Relaxed point defects in F2S2Hg3 (I213)

Each is one defect in a periodic cell, named by the atoms that it adds and removes. Nearby atoms may have rearranged, and its site needn't be the most stable one. Unless it was free, the lattice is the bulk crystal's, which may come from another functional.

O in place of one F atom (F15Hg24OS16, charge -1), relaxed in r2SCAN:
56
Lattice="-8.1825 -8.1825 0 -8.1825 0 -8.1825 0 -8.1825 -8.1825" pbc="T T T"
O -16.143 -16.135 -16.11
S -10.585 -9.946 -14.607
Hg -10.792 -12.298 -14.294
S -13.986 -13.987 -14.001
Hg -8.194 -6.13 -13.73
F -7.886 -8.463 -12.558
F -8.464 -12.074 -12.499
Hg -14.272 -10.781 -12.298
Hg -10.17 -9.629 -12.273
F -12.507 -8.489 -12.077
F -11.958 -11.952 -11.965
F -4.386 -8.464 -11.957
Hg -12.298 -14.27 -10.79
S -9.941 -14.605 -10.588
S -9.9 -6.492 -10.564
S -6.497 -5.824 -10.539
Hg -9.594 -4.116 -10.318
Hg -9.603 -12.273 -10.16
Hg -6.756 -8.191 -10.222
S -14.613 -10.591 -9.948
S -6.492 -10.563 -9.911
S -9.88 -9.889 -9.896
Hg -4.111 -10.295 -9.608
Hg -12.267 -10.176 -9.62
F -12.082 -12.502 -8.488
F -4.265 -7.953 -8.471
F -12.546 -7.882 -8.468
F -11.97 -4.391 -8.467
Hg -6.119 -13.693 -8.199
Hg -1.845 -7.016 -8.179
Hg -10.203 -6.748 -8.194
Hg -6.229 -5.413 -8.171
F -8.478 -4.288 -7.957
F -8.442 -12.538 -7.888
F -7.869 -7.873 -7.885
Hg -8.161 -1.835 -6.985
Hg -8.182 -10.206 -6.748
S -5.811 -10.524 -6.486
S -10.559 -9.899 -6.491
S -5.789 -2.389 -6.431
Hg -5.404 -8.155 -6.216
Hg -2.725 -4.092 -6.213
Hg -13.696 -8.189 -6.129
S -10.542 -6.489 -5.833
S -2.399 -6.432 -5.819
S -5.812 -5.806 -5.828
Hg -8.165 -6.212 -5.405
F -8.456 -11.951 -4.401
F -7.964 -8.461 -4.299
Hg -10.287 -9.581 -4.12
Hg -6.202 -2.716 -4.1
F -3.798 -3.809 -3.789
Hg -4.101 -6.221 -2.722
S -6.443 -5.824 -2.387
Hg -6.988 -8.175 -1.8
S -1.747 -1.758 -1.767

O in place of one F atom (F15Hg24OS16, charge +1), loosely relaxed in r2SCAN:
56
Lattice="-8.1825 -8.1825 0 -8.1825 0 -8.1825 0 -8.1825 -8.1825" pbc="T T T"
O -8.049 -7.626 -15.249
S -10.615 -9.878 -14.565
Hg -10.86 -12.262 -14.322
S -13.942 -13.999 -14.07
Hg -8.19 -6.134 -13.887
F -8.486 -11.905 -12.627
F -8.007 -8.423 -12.441
Hg -14.124 -10.9 -12.317
Hg -10.266 -9.602 -12.195
F -11.939 -11.976 -11.96
F -12.728 -8.505 -11.971
F -4.351 -8.493 -11.994
Hg -12.24 -14.363 -10.832
S -9.845 -14.617 -10.569
S -6.421 -5.791 -10.582
S -9.849 -6.39 -10.509
Hg -6.854 -8.152 -10.263
Hg -9.62 -12.259 -10.169
S -14.682 -10.5 -9.998
S -6.477 -10.522 -9.906
Hg -9.619 -4.06 -9.914
S -9.93 -9.902 -9.835
Hg -4.116 -10.127 -9.588
Hg -12.317 -10.22 -9.528
F -12.013 -12.489 -8.455
F -4.32 -7.853 -8.495
F -11.857 -4.359 -8.549
F -12.519 -7.918 -8.431
Hg -6.087 -13.722 -8.259
Hg -10.225 -6.856 -8.167
Hg -2.002 -6.897 -8.223
Hg -6.106 -5.482 -8.224
F -7.898 -7.926 -7.912
F -8.449 -12.657 -7.809
F -8.458 -4.363 -7.768
Hg -8.167 -10.197 -6.743
Hg -8.215 -1.934 -6.563
S -5.798 -10.567 -6.513
S -5.846 -2.358 -6.453
S -10.531 -9.902 -6.401
Hg -13.573 -8.195 -6.166
Hg -5.541 -8.184 -6.216
Hg -2.72 -4.084 -6.198
S -5.778 -5.814 -5.863
S -10.558 -6.448 -5.809
S -2.437 -6.447 -5.841
Hg -8.177 -6.024 -5.53
F -0.196 -4.41 -4.595
F -7.863 -8.485 -4.512
Hg -6.094 -2.649 -4.072
Hg -10.261 -9.626 -4.034
F -3.782 -3.717 -3.822
Hg -4.006 -5.97 -2.694
Hg -6.633 -8.157 -2.397
S -6.405 -5.759 -2.435
S -1.715 -1.667 -1.67

O in place of one F atom (F15Hg24OS16, charge +3), loosely relaxed in r2SCAN:
56
Lattice="-8.1825 -8.1825 0 -8.1825 0 -8.1825 0 -8.1825 -8.1825" pbc="T T T"
S -10.713 -10.053 -14.688
Hg -11.098 -12.413 -14.391
S -13.953 -13.976 -14.12
O -8.071 -8.501 -13.99
Hg -8.186 -5.818 -13.917
F -8.415 -11.837 -12.792
F -8.074 -8.661 -12.561
Hg -14.338 -10.889 -12.267
Hg -10.695 -9.755 -12.299
F -12.04 -11.976 -12.068
F -4.349 -8.467 -12.123
F -12.698 -8.478 -11.985
Hg -12.262 -14.34 -10.997
S -9.887 -14.628 -10.566
S -9.846 -6.433 -10.615
S -6.443 -5.835 -10.582
Hg -9.596 -12.257 -10.267
Hg -9.599 -4.066 -10.345
S -9.944 -9.898 -10.008
Hg -6.651 -8.169 -10.015
S -6.403 -10.557 -9.914
S -14.674 -10.498 -9.896
Hg -4.026 -10.233 -9.579
Hg -12.299 -10.228 -9.508
F -11.929 -12.59 -8.509
F -12.492 -7.883 -8.452
F -4.449 -7.821 -8.532
F -11.997 -4.4 -8.539
Hg -6.021 -13.666 -8.306
Hg -10.178 -6.826 -8.262
Hg -2.279 -6.63 -8.235
Hg -5.983 -5.47 -8.243
F -8.423 -12.58 -7.864
F -7.873 -7.909 -7.887
F -8.402 -4.033 -7.687
Hg -8.203 -10.259 -6.863
Hg -8.229 -2.28 -6.589
S -10.578 -9.874 -6.455
S -5.72 -2.372 -6.452
S -5.807 -10.522 -6.45
Hg -13.442 -8.166 -6.2
Hg -5.629 -8.149 -6.159
Hg -2.749 -4.036 -6.106
S -10.508 -6.536 -5.888
S -2.364 -6.407 -5.856
S -5.797 -5.77 -5.865
Hg -8.172 -6.064 -5.562
F -8.465 -11.953 -4.5
F -7.874 -8.468 -4.45
Hg -10.162 -9.513 -4.102
Hg -5.891 -2.658 -4.062
F -3.727 -3.764 -3.769
Hg -4.036 -6.114 -2.728
S -6.426 -5.794 -2.47
Hg -6.693 -8.171 -2.299
S -1.662 -1.714 -1.736

O in place of one F atom (F15Hg24OS16, atomic moments summing to 0.8 μB), loosely relaxed in r2SCAN:
56
Lattice="-8.1825 -8.1825 0 -8.1825 0 -8.1825 0 -8.1825 -8.1825" pbc="T T T"
S -10.54 -9.906 -14.665
Hg -10.822 -12.274 -14.295
S -13.983 -13.966 -13.965
Hg -8.187 -6.046 -13.657
F -8.47 -11.989 -12.592
F -7.873 -8.446 -12.569
Hg -14.263 -10.817 -12.319
Hg -10.136 -9.6 -12.314
F -11.966 -11.975 -12.013
F -12.529 -8.489 -12.03
F -4.38 -8.476 -11.969
Hg -12.278 -14.302 -10.769
S -9.903 -14.614 -10.578
S -9.935 -6.487 -10.557
S -6.478 -5.825 -10.517
Hg -9.655 -4.116 -10.345
Hg -9.605 -12.267 -10.183
Hg -6.792 -8.196 -10.248
S -14.618 -10.604 -9.956
S -6.495 -10.572 -9.948
S -9.875 -9.886 -9.936
Hg -4.124 -10.25 -9.632
Hg -12.259 -10.17 -9.65
F -12.052 -12.498 -8.509
F -12.57 -7.877 -8.505
F -4.249 -7.928 -8.461
F -12.015 -4.367 -8.458
Hg -6.083 -13.654 -8.156
Hg -1.835 -6.988 -8.185
Hg -10.246 -6.763 -8.191
Hg -6.165 -5.482 -8.157
O -16.108 -8.128 -7.98
F -8.442 -12.535 -7.878
F -7.876 -7.861 -7.898
F -8.455 -4.266 -7.859
Hg -8.162 -2.039 -6.983
Hg -8.164 -10.209 -6.796
S -5.789 -10.517 -6.504
S -10.542 -9.898 -6.516
S -5.775 -2.34 -6.477
Hg -2.706 -4.095 -6.27
Hg -5.423 -8.154 -6.192
Hg -13.711 -8.16 -6.104
S -10.547 -6.471 -5.828
S -2.358 -6.433 -5.842
S -5.801 -5.804 -5.798
Hg -8.171 -6.18 -5.463
F -8.447 -11.954 -4.383
F -7.895 -8.45 -4.28
Hg -10.271 -9.58 -4.15
Hg -6.174 -2.702 -4.135
F -3.831 -3.87 -3.808
Hg -4.142 -6.212 -2.712
S -6.509 -5.855 -2.312
Hg -6.886 -8.22 -1.96
S -1.753 -1.755 -1.795

O in place of one F atom (F15Hg24OS16, charge +2, atomic moments summing to 0.9 μB), loosely relaxed in r2SCAN:
56
Lattice="-8.1825 -8.1825 0 -8.1825 0 -8.1825 0 -8.1825 -8.1825" pbc="T T T"
S -10.617 -9.994 -14.724
Hg -11.01 -12.355 -14.445
S -13.952 -13.968 -14.126
Hg -8.194 -5.785 -13.907
O -8.077 -8.339 -13.795
F -8.425 -11.895 -12.724
F -8.054 -8.597 -12.404
Hg -14.313 -10.897 -12.272
Hg -10.619 -9.766 -12.333
F -12.013 -11.975 -12.055
F -4.365 -8.461 -12.105
F -12.689 -8.499 -11.981
Hg -12.253 -14.329 -11
S -9.881 -14.628 -10.553
S -9.837 -6.444 -10.618
S -6.44 -5.846 -10.604
Hg -9.587 -12.264 -10.266
Hg -9.563 -4.072 -10.296
S -9.932 -9.905 -10.008
Hg -6.621 -8.174 -9.984
S -6.399 -10.564 -9.911
S -14.668 -10.506 -9.903
Hg -4.01 -10.256 -9.599
Hg -12.295 -10.218 -9.521
F -11.98 -4.418 -8.588
F -11.953 -12.607 -8.532
F -12.529 -7.863 -8.495
F -4.441 -7.825 -8.538
Hg -6.009 -13.679 -8.31
Hg -10.176 -6.798 -8.261
Hg -2.293 -6.62 -8.222
Hg -6.064 -5.439 -8.247
F -8.437 -12.606 -7.853
F -7.869 -7.884 -7.885
F -8.451 -4.336 -7.837
Hg -8.205 -10.234 -6.789
Hg -8.213 -2.351 -6.649
S -5.831 -10.542 -6.464
S -10.567 -9.852 -6.477
S -5.772 -2.376 -6.458
Hg -13.508 -8.174 -6.203
Hg -5.598 -8.164 -6.164
Hg -2.798 -4.005 -6.121
S -10.543 -6.502 -5.891
S -5.808 -5.784 -5.876
S -2.389 -6.365 -5.845
Hg -8.19 -6.065 -5.579
F -8.466 -11.955 -4.488
F -7.866 -8.465 -4.455
Hg -10.191 -9.525 -4.105
Hg -5.959 -2.66 -4.076
F -3.735 -3.748 -3.76
Hg -4.024 -6.104 -2.741
S -6.416 -5.798 -2.47
Hg -6.674 -8.176 -2.312
S -1.648 -1.701 -1.747
